Relaxed structures from a DFT study of C on O's site next to a vacancy of O in Ga2O3 (C2/m); at a 3-fold site of O and a 4-fold site of O

They can include metastable forms, forms that only their symmetry keeps from distorting, and reference structures, such as a clean host or a free molecule. Many lattices were held, and may come from another functional. Learned potentials proposed many of the starting structures, and made any amorphous part.

A supercell with the defect (1 C, 32 Ga and 46 O atoms, charge +2), relaxed in r2SCAN:
79
Lattice="-7.5171 -1.5199 5.6388 -6.1283 7.5996 -0.0022 -4.7395 -7.5996 -5.6432" pbc="T T T"
O -8.82 -3.038 -5.274
Ga -6.948 -3.033 -4.626
Ga -6.913 -6.037 -4.542
O -5.003 -6.074 -4.293
O -11.147 -1.528 -4.226
Ga -10.146 -3.054 -3.971
Ga -10.149 -0.001 -3.992
O -7.289 -7.583 -3.462
O -7.252 -4.509 -3.405
O -7.21 -1.478 -3.423
O -9.718 -6.099 -2.298
O -9.65 -3.002 -2.182
O -4.063 -1.419 -2.215
O -9.684 -0.019 -2.19
O -9.77 3.083 -2.214
Ga -6.038 -1.492 -2.064
Ga -13.012 -3.069 -1.699
Ga -13.013 0.029 -1.69
Ga -6.85 -4.532 -1.62
Ga -6.947 1.547 -1.636
Ga -6.805 4.507 -1.608
O -11.942 -4.533 -1.357
O -12.068 -1.522 -1.367
O -11.989 1.52 -1.36
O -5.829 2.981 -1.354
O -5.877 -3.044 -1.174
Ga -10.057 -7.61 -1.12
Ga -10.022 -4.596 -1.12
Ga -10.232 -1.511 -1.14
Ga -10.093 1.545 -1.079
Ga -3.929 -3.098 -0.941
Ga -3.809 0.061 -0.909
O -6.073 -0.002 -0.825
O -14.315 -3.043 -0.376
O -14.33 0 -0.376
O -1.975 -0.024 -0.37
O -8.284 1.664 -0.399
O -8.179 4.584 -0.371
O -8.191 -4.573 -0.316
O -10.231 -6.083 0.318
O -10.106 -2.943 0.317
O -16.36 -1.529 0.314
O -4.028 -1.54 0.338
O -10.169 -0.09 0.337
O -4.034 1.552 0.371
O -10.257 3.029 0.386
C -6.47 -0.094 0.696
Ga -14.486 -1.519 0.966
Ga -14.488 1.463 1.046
Ga -8.387 0.064 1.125
Ga -8.344 3.052 1.051
Ga -8.301 6.077 1.065
Ga -8.35 -3.203 1.215
O -12.534 -4.51 1.371
O -6.486 -3.124 1.445
O -12.573 -1.506 1.363
O -12.573 1.484 1.381
O -6.442 3.061 1.395
Ga -11.51 -2.996 1.515
Ga -11.553 -6.055 1.639
Ga -5.495 -1.542 1.559
Ga -5.531 1.446 1.56
Ga -11.547 -0.009 1.662
Ga -11.567 2.994 1.697
O -8.731 -1.585 2.187
O -14.816 -0.063 2.219
O -8.743 1.542 2.24
O -8.724 4.558 2.187
O -8.813 -4.663 2.286
O -11.129 6.068 3.353
O -11.134 -0.043 3.452
O -11.067 3.005 3.456
Ga -8.176 -1.545 3.959
Ga -8.203 1.54 4.003
O -7.204 0 4.12
O -13.349 4.52 4.261
Ga -11.432 1.511 4.617
Ga -11.448 4.557 4.55
O -9.525 1.523 5.307

A supercell with the defect (1 C, 32 Ga and 46 O atoms, charge +2), relaxed in HSE06:
79
Lattice="-7.5171 -1.5199 5.6388 -6.1283 7.5996 -0.0022 -4.7395 -7.5996 -5.6432" pbc="T T T"
O -8.816 -3.041 -5.262
Ga -6.947 -3.035 -4.624
Ga -6.91 -6.033 -4.534
O -5 -6.072 -4.288
O -11.143 -1.527 -4.235
Ga -10.151 -3.052 -3.972
Ga -10.156 -0.001 -3.995
O -7.267 -7.581 -3.46
O -7.234 -4.51 -3.4
O -7.176 -1.477 -3.425
O -9.747 -6.102 -2.303
O -9.679 -3 -2.18
O -4.08 -1.406 -2.221
O -9.709 -0.022 -2.191
O -9.787 3.086 -2.217
Ga -6.036 -1.493 -2.05
Ga -13.008 -3.07 -1.699
Ga -13.009 0.031 -1.688
Ga -6.844 -4.533 -1.616
Ga -6.946 1.552 -1.633
Ga -6.8 4.507 -1.601
O -11.947 -4.533 -1.355
O -12.074 -1.521 -1.375
O -11.991 1.519 -1.355
O -5.834 2.981 -1.348
O -5.871 -3.049 -1.186
Ga -10.061 -7.611 -1.125
Ga -10.024 -4.6 -1.125
Ga -10.247 -1.51 -1.137
Ga -10.092 1.547 -1.086
Ga -3.928 -3.105 -0.934
Ga -3.793 0.062 -0.913
O -6.096 -0.005 -0.819
O -14.32 -3.043 -0.39
O -14.335 0 -0.388
O -1.973 -0.029 -0.38
O -8.289 1.676 -0.412
O -8.182 4.586 -0.381
O -8.196 -4.571 -0.329
O -10.226 -6.08 0.329
O -10.106 -2.937 0.335
O -16.357 -1.531 0.325
O -4.028 -1.539 0.338
O -10.161 -0.094 0.348
O -4.028 1.545 0.369
O -10.255 3.031 0.397
C -6.472 -0.089 0.677
Ga -14.484 -1.519 0.966
Ga -14.485 1.46 1.046
Ga -8.383 0.063 1.135
Ga -8.338 3.05 1.053
Ga -8.3 6.077 1.067
Ga -8.351 -3.206 1.226
O -12.564 -1.501 1.333
O -12.528 -4.513 1.36
O -6.485 -3.126 1.426
O -12.566 1.483 1.372
O -6.434 3.063 1.387
Ga -11.527 -2.994 1.508
Ga -5.507 -1.541 1.548
Ga -5.533 1.448 1.549
Ga -11.556 -6.054 1.637
Ga -11.554 -0.009 1.658
Ga -11.574 2.996 1.692
O -8.698 -1.585 2.196
O -14.787 -0.065 2.223
O -8.714 1.541 2.245
O -8.699 4.556 2.186
O -8.782 -4.667 2.289
O -11.162 6.069 3.346
O -11.158 -0.045 3.448
O -11.094 3.003 3.452
Ga -8.163 -1.547 3.966
Ga -8.197 1.54 4.01
O -7.212 0 4.149
O -13.35 4.517 4.263
Ga -11.45 4.557 4.546
Ga -11.435 1.509 4.614
O -9.528 1.524 5.3

A supercell with the defect (1 C, 32 Ga and 46 O atoms, charge +2), relaxed in PBEsol:
79
Lattice="-7.5171 -1.5199 5.6388 -6.1283 7.5996 -0.0022 -4.7395 -7.5996 -5.6432" pbc="T T T"
O -8.821 -3.039 -5.275
Ga -6.949 -3.033 -4.625
Ga -6.912 -6.035 -4.534
O -5 -6.071 -4.295
O -11.146 -1.527 -4.221
Ga -10.149 -3.056 -3.972
Ga -10.152 0.001 -3.993
O -7.292 -7.583 -3.46
O -7.257 -4.507 -3.403
O -7.214 -1.476 -3.421
O -9.716 -6.101 -2.302
O -9.647 -3.002 -2.184
O -4.063 -1.417 -2.216
O -9.68 -0.019 -2.192
O -9.764 3.082 -2.214
Ga -6.033 -1.497 -2.072
Ga -13.01 -3.07 -1.701
Ga -13.011 0.03 -1.689
Ga -6.845 -4.529 -1.621
Ga -6.951 1.549 -1.64
Ga -6.805 4.505 -1.609
O -11.946 -4.536 -1.353
O -12.072 -1.522 -1.359
O -11.99 1.521 -1.359
O -5.83 2.98 -1.357
O -5.879 -3.04 -1.165
Ga -10.059 -7.61 -1.124
Ga -10.022 -4.597 -1.126
Ga -10.235 -1.511 -1.147
Ga -10.093 1.543 -1.081
Ga -3.928 -3.1 -0.94
Ga -3.798 0.062 -0.911
O -6.087 -0.005 -0.814
O -14.316 -3.042 -0.379
O -14.33 0 -0.377
O -1.969 -0.024 -0.366
O -8.283 1.665 -0.4
O -8.177 4.585 -0.37
O -8.19 -4.573 -0.318
O -10.23 -6.082 0.317
O -10.105 -2.944 0.313
O -16.362 -1.53 0.312
O -4.028 -1.538 0.338
O -10.165 -0.09 0.336
O -4.034 1.551 0.37
O -10.257 3.027 0.387
C -6.469 -0.093 0.674
Ga -14.488 -1.519 0.967
Ga -14.486 1.463 1.046
Ga -8.379 0.059 1.129
Ga -8.342 3.05 1.055
Ga -8.3 6.077 1.069
Ga -8.35 -3.204 1.221
O -12.534 -4.507 1.377
O -6.486 -3.123 1.448
O -12.574 -1.503 1.371
O -12.569 1.482 1.38
O -6.44 3.059 1.397
Ga -11.511 -2.992 1.507
Ga -11.551 -6.052 1.64
Ga -5.505 -1.535 1.556
Ga -5.538 1.439 1.558
Ga -11.544 -0.009 1.664
Ga -11.568 2.995 1.697
O -8.741 -1.588 2.19
O -14.822 -0.063 2.218
O -8.748 1.539 2.24
O -8.728 4.557 2.187
O -8.818 -4.665 2.286
O -11.13 6.069 3.349
O -11.124 -0.041 3.453
O -11.06 3.004 3.455
Ga -8.173 -1.547 3.958
Ga -8.204 1.539 4.002
O -7.206 -0.001 4.112
O -13.351 4.518 4.264
Ga -11.449 4.558 4.543
Ga -11.433 1.51 4.614
O -9.524 1.523 5.309

A supercell with the defect (1 C, 32 Ga and 46 O atoms, charge +2), relaxed in RPBE:
79
Lattice="-7.5171 -1.5199 5.6388 -6.1283 7.5996 -0.0022 -4.7395 -7.5996 -5.6432" pbc="T T T"
O -8.832 -3.037 -5.291
Ga -6.96 -3.03 -4.618
Ga -6.922 -6.039 -4.526
O -5.003 -6.074 -4.296
O -11.15 -1.531 -4.187
Ga -10.138 -3.064 -3.969
Ga -10.142 0.001 -3.988
O -7.333 -7.586 -3.45
O -7.297 -4.506 -3.397
O -7.278 -1.477 -3.399
O -9.662 -6.1 -2.313
O -9.574 -3.003 -2.194
O -4.031 -1.429 -2.215
O -9.614 -0.016 -2.197
O -9.731 3.082 -2.219
Ga -6.041 -1.498 -2.089
Ga -13.008 -3.067 -1.698
Ga -13.01 0.026 -1.688
Ga -6.848 -4.525 -1.623
Ga -6.96 1.543 -1.645
Ga -6.81 4.505 -1.617
O -11.936 -4.535 -1.358
O -11.981 1.521 -1.374
O -5.824 2.975 -1.378
O -12.052 -1.523 -1.346
Ga -10.2 -1.511 -1.168
Ga -10.047 -7.609 -1.132
Ga -10.008 -4.597 -1.138
O -5.895 -3.028 -1.143
Ga -10.087 1.541 -1.082
Ga -3.922 -3.094 -0.953
Ga -3.8 0.06 -0.912
O -6.089 -0.01 -0.816
O -14.304 -3.041 -0.362
O -14.318 -0.001 -0.363
O -1.959 -0.018 -0.353
O -8.276 1.662 -0.384
O -8.168 4.587 -0.36
O -8.178 -4.576 -0.304
O -10.245 -6.084 0.299
O -10.105 -2.945 0.289
O -16.376 -1.528 0.296
O -4.031 -1.536 0.338
O -10.173 -0.093 0.322
O -4.048 1.555 0.367
O -10.269 3.028 0.376
C -6.48 -0.107 0.684
Ga -14.502 -1.52 0.976
Ga -8.385 0.055 1.131
Ga -14.498 1.467 1.055
Ga -8.353 3.052 1.064
Ga -8.304 6.076 1.079
Ga -8.354 -3.198 1.216
O -12.544 -4.499 1.399
O -12.591 -1.508 1.423
O -12.578 1.482 1.392
O -6.45 3.055 1.416
O -6.496 -3.12 1.48
Ga -11.491 -2.99 1.507
Ga -11.551 -6.05 1.639
Ga -5.497 -1.534 1.563
Ga -5.546 1.425 1.563
Ga -11.536 -0.009 1.665
Ga -11.563 2.995 1.701
O -8.803 -1.593 2.192
O -14.88 -0.059 2.22
O -8.799 1.536 2.243
O -8.773 4.558 2.199
O -8.876 -4.653 2.289
O -11.072 6.069 3.343
O -11.075 -0.042 3.448
O -11.013 3.005 3.449
Ga -8.184 -1.545 3.95
O -7.19 -0.001 4.047
Ga -8.209 1.54 3.995
O -13.349 4.52 4.261
Ga -11.441 4.559 4.532
Ga -11.424 1.509 4.606
O -9.511 1.52 5.319
